Relaxed surfaces of CuAsTe (Pnma)

Miller indices refer to the conventional cell with roughly a = 12.3 Å, b = 4.2 Å, c = 5.7 Å. A slab's termination, or an adsorbate's site, needn't be the most stable one. Unless it was free, the lattice is the bulk crystal's, which may come from another functional.

A (100) slab (4 As, 4 Cu and 4 Te atoms), relaxed in r2SCAN:
12
Lattice="4.2282 0 0 0 5.6813 0 0 0 24.496" pbc="T T F"
Te 1.057 2.005 7.06
Cu 3.171 3.173 7.654
As 3.171 5.076 8.965
As 1.057 0.801 9.361
Cu 1.057 2.297 11.18
Te 3.171 3.695 11.194
Te 1.057 0.855 13.302
Cu 3.171 5.138 13.316
As 3.171 3.642 15.135
As 1.057 2.235 15.531
Cu 1.057 0.333 16.842
Te 3.171 4.846 17.436

A (100) slab with H added as an adsorbate (8 As, 8 Cu, 1 H and 8 Te atoms), relaxed in r2SCAN with the first 12 atoms held:
25
Lattice="4.2282 5.6813 0 -4.2282 5.6813 0 0 0 24.496" pbc="T T F"
Te 1.057 2.005 5.81
Te 1.057 7.687 5.81
Cu -1.057 3.173 6.404
Cu -1.057 8.855 6.404
As -1.057 5.076 7.715
As 3.171 5.076 7.715
As -3.171 6.483 8.111
As 1.057 6.483 8.111
Cu 1.057 2.297 9.93
Te -1.057 3.695 9.944
Cu 1.057 7.978 9.93
Te -1.057 9.377 9.944
Te 1.118 6.52 11.965
Cu -1.005 5.136 12.059
Cu 3.211 5.084 12.105
Te -3.142 6.514 12.076
As -1.075 9.253 13.929
As -0.39 4.053 14.114
H 1.886 8.583 14.194
As 0.727 7.589 14.324
As 1.15 2.149 14.378
Cu 0.859 5.601 15.553
Cu -3.129 5.922 15.728
Te 3.138 4.773 16.237
Te -1.231 4.502 16.546

A (100) slab with H added as an adsorbate (8 As, 8 Cu, 1 H and 8 Te atoms), relaxed in r2SCAN with the first 12 atoms held:
25
Lattice="4.2282 5.6813 0 -4.2282 5.6813 0 0 0 24.496" pbc="T T F"
Te 1.057 2.005 5.81
Te 1.057 7.687 5.81
Cu -1.057 3.173 6.404
Cu -1.057 8.855 6.404
As -1.057 5.076 7.715
As 3.171 5.076 7.715
As -3.171 6.483 8.111
As 1.057 6.483 8.111
Cu 1.057 2.297 9.93
Te -1.057 3.695 9.944
Cu 1.057 7.978 9.93
Te -1.057 9.377 9.944
Cu -1.081 5.186 12.011
Te -3.213 6.584 12.012
Te 1.083 6.484 12.057
Cu 3.202 5.042 12.154
As -1.698 3.964 14.031
As -1.149 9.155 13.953
H -3.005 4.828 14.191
As 1.043 2.159 14.303
As 0.911 7.724 14.365
Cu -3.103 5.934 15.643
Cu 1.067 5.839 15.716
Te 3.224 4.7 16.26
Te -1.023 4.681 16.453

A (100) slab with H added as an adsorbate (8 As, 8 Cu, 1 H and 8 Te atoms), relaxed in r2SCAN with the first 12 atoms held:
25
Lattice="4.2282 5.6813 0 -4.2282 5.6813 0 0 0 24.496" pbc="T T F"
Te 1.057 2.005 5.81
Te 1.057 7.687 5.81
Cu -1.057 3.173 6.404
Cu -1.057 8.855 6.404
As -1.057 5.076 7.715
As 3.171 5.076 7.715
As -3.171 6.483 8.111
As 1.057 6.483 8.111
Cu 1.057 2.297 9.93
Te -1.057 3.695 9.944
Cu 1.057 7.978 9.93
Te -1.057 9.377 9.944
Cu -1.017 5.185 12.035
Cu 3.13 5.185 12.033
Te -3.172 6.46 11.983
Te 1.057 6.652 12.113
As -0.994 3.812 13.976
As -1.116 9.494 13.975
As 1.059 8.113 14.317
Cu -3.165 6.046 14.613
As 1.06 2.627 14.796
Cu 1.059 6.204 15.606
Te -1.194 5.269 16.091
Te 3.315 5.272 16.089
H 1.061 3.16 16.226

A (100) slab with Cl added as an adsorbate (8 As, 1 Cl, 8 Cu and 8 Te atoms), relaxed in r2SCAN with the first 12 atoms held:
25
Lattice="4.2282 5.6813 0 -4.2282 5.6813 0 0 0 24.496" pbc="T T F"
Te 1.057 2.005 5.81
Te 1.057 7.687 5.81
Cu -1.057 3.173 6.404
Cu -1.057 8.855 6.404
As -1.057 5.076 7.715
As 3.171 5.076 7.715
As -3.171 6.483 8.111
As 1.057 6.483 8.111
Cu 1.057 2.297 9.93
Te -1.057 3.695 9.944
Cu 1.057 7.978 9.93
Te -1.057 9.377 9.944
Te -3.171 6.526 12.032
Cu -1.053 5.13 12.085
Cu 3.167 5.13 12.085
Te 1.057 6.54 12.056
As -1.053 3.65 13.922
As -1.061 9.332 13.922
As 1.057 2.15 14.297
As 1.057 7.905 14.295
Cu 1.057 6.007 15.642
Te -1.111 4.93 16.16
Te 3.225 4.93 16.16
Cu -3.171 6.442 16.169
Cl 1.057 2.139 17.837

A (100) slab with Cl added as an adsorbate (8 As, 1 Cl, 8 Cu and 8 Te atoms), relaxed in r2SCAN with the first 12 atoms held:
25
Lattice="4.2282 5.6813 0 -4.2282 5.6813 0 0 0 24.496" pbc="T T F"
Te 1.057 2.005 5.81
Te 1.057 7.687 5.81
Cu -1.057 3.173 6.404
Cu -1.057 8.855 6.404
As -1.057 5.076 7.715
As 3.171 5.076 7.715
As -3.171 6.483 8.111
As 1.057 6.483 8.111
Cu 1.057 2.297 9.93
Te -1.057 3.695 9.944
Cu 1.057 7.978 9.93
Te -1.057 9.377 9.944
Cu -1.057 5.214 12.032
Te -3.225 6.533 12.042
Te 1.111 6.533 12.042
Cu 3.171 5.065 12.111
As -1.057 3.85 13.946
As -1.057 9.177 13.875
As 0.999 2.217 14.294
As 1.115 7.898 14.294
Te -1.057 5.419 16.028
Cu -3.56 6.353 16.056
Cu 1.446 6.353 16.056
Te 3.171 4.445 16.234
Cl -1.057 1.857 17.297

A (100) slab (8 As, 8 Cu and 8 Te atoms), relaxed in r2SCAN with the first 12 atoms held:
24
Lattice="4.2282 5.6813 0 -4.2282 5.6813 0 0 0 24.496" pbc="T T F"
Te 1.057 2.005 5.81
Te 1.057 7.687 5.81
Cu -1.057 3.173 6.404
Cu -1.057 8.855 6.404
As -1.057 5.076 7.715
As 3.171 5.076 7.715
As -3.171 6.483 8.111
As 1.057 6.483 8.111
Cu 1.057 2.297 9.93
Te -1.057 3.695 9.944
Cu 1.057 7.978 9.93
Te -1.057 9.377 9.944
Cu -1.057 5.136 12.065
Cu 3.171 5.136 12.065
Te -3.171 6.536 12.051
Te 1.057 6.536 12.05
As -1.057 3.645 13.886
As -1.057 9.326 13.886
As 1.057 2.228 14.286
As 1.057 7.907 14.285
Cu -3.171 6.014 15.605
Cu 1.057 6.011 15.605
Te -1.058 4.838 16.195
Te 3.172 4.838 16.195
